Relaxed crystal structures

La3O3TeI (P4/nmm), relaxed in r2SCAN+rVV10:
{"group": "P4/nmm", "origin": 2, "cell": {"a": 4.128, "c": 22.236}, "sites": [["O", "2b", 0.75, 0.25, 0.5], ["O", "4f", 0.75, 0.25, 0.793], ["La", "2c", 0.25, 0.25, 0.5535], ["La", "2c", 0.25, 0.25, 0.7395], ["La", "2c", 0.25, 0.25, 0.1532], ["Te", "2c", 0.25, 0.25, 0.3535], ["I", "2c", 0.25, 0.25, 0.9313]]}

LaVTeO6 (P-421m), relaxed in r2SCAN+rVV10:
{"group": "P-42_1m", "cell": {"a": 5.425, "c": 8.641}, "sites": [["La", "2a", 0, 0, 0], ["V", "2c", 0, 0.5, 0.319], ["Te", "2c", 0, 0.5, 0.7061], ["O", "4e", 0.209, 0.709, 0.2115], ["O", "4e", 0.178, 0.678, 0.8594], ["O", "4e", 0.6697, 0.1697, 0.5646]]}

LaVTeO6 (P21), no spin, relaxed in r2SCAN+rVV10:
{"group": "P2_1", "cell": {"a": 5.542, "b": 5.587, "c": 8.523, "beta": 88.52}, "sites": [["La", "2a", 0.731, 0, -0.0009], ["V", "2a", 0.7466, 0.4852, 0.3168], ["Te", "2a", 0.1937, 0.9562, 0.2941], ["O", "2a", 0.9607, 0.7119, 0.2188], ["O", "2a", 0.5843, 0.3237, 0.1768], ["O", "2a", 0.9035, 0.6447, 0.8803], ["O", "2a", 0.5649, 0.308, 0.8366], ["O", "2a", 0.4247, 0.1179, 0.5521], ["O", "2a", 0.0797, 0.801, 0.5806]]}

La4O4Te3I4 (P2), relaxed in r2SCAN+rVV10:
{"group": "P2", "cell": {"a": 5.821, "b": 5.856, "c": 13.705, "beta": 96.03}, "sites": [["O", "1a", 0, 0.25, 0], ["O", "1a", 0, 0.75, 0], ["O", "1c", 0.5, 0.2501, 0], ["O", "1c", 0.5, 0.7499, 0], ["La", "2e", 0.7717, 0.0001, 0.0877], ["La", "2e", 0.2716, 0.4999, 0.0879], ["I", "2e", 0.3066, 0.0026, 0.226], ["I", "2e", 0.8048, 0.4972, 0.2258], ["Te", "2e", 0.3073, 0.4929, 0.4342], ["Te", "1b", 0, 0.8039, 0.5]]}

La4O4Te3Br4 (P2), relaxed in r2SCAN+rVV10:
{"group": "P2", "cell": {"a": 5.727, "b": 5.745, "c": 12.613, "beta": 96.74}, "sites": [["O", "1a", 0, 0.2499, 0], ["O", "1a", 0, 0.75, 0], ["O", "1c", 0.5, 0.25, 0], ["O", "1c", 0.5, 0.7499, 0], ["La", "2e", 0.7753, 0.0001, 0.0979], ["La", "2e", 0.2754, 0.5, 0.0987], ["Br", "2e", 0.3099, 0.005, 0.2257], ["Br", "2e", 0.8058, 0.4939, 0.2249], ["Te", "2e", 0.3009, 0.49, 0.4299], ["Te", "1b", 0, 0.8185, 0.5]]}

La4O4Te3I4 (P2), relaxed in r2SCAN+rVV10:
{"group": "P2", "cell": {"a": 5.825, "b": 14.248, "c": 5.853, "beta": 89.79}, "sites": [["O", "2e", 0.2506, 0.0002, 0.2502], ["O", "2e", 0.7494, 0, 0.2502], ["La", "1a", 0, 0.0836, 0], ["La", "1d", 0.5, 0.0843, 0.5], ["La", "1c", 0.5, 0.9159, 0], ["La", "1b", 0, 0.9164, 0.5], ["I", "1c", 0.5, 0.2181, 0], ["I", "1b", 0, 0.2154, 0.5], ["I", "1a", 0, 0.7852, 0], ["I", "1d", 0.5, 0.7817, 0.5], ["Te", "1a", 0, 0.4155, 0], ["Te", "2e", 0.3367, 0.5293, 0.1706]]}
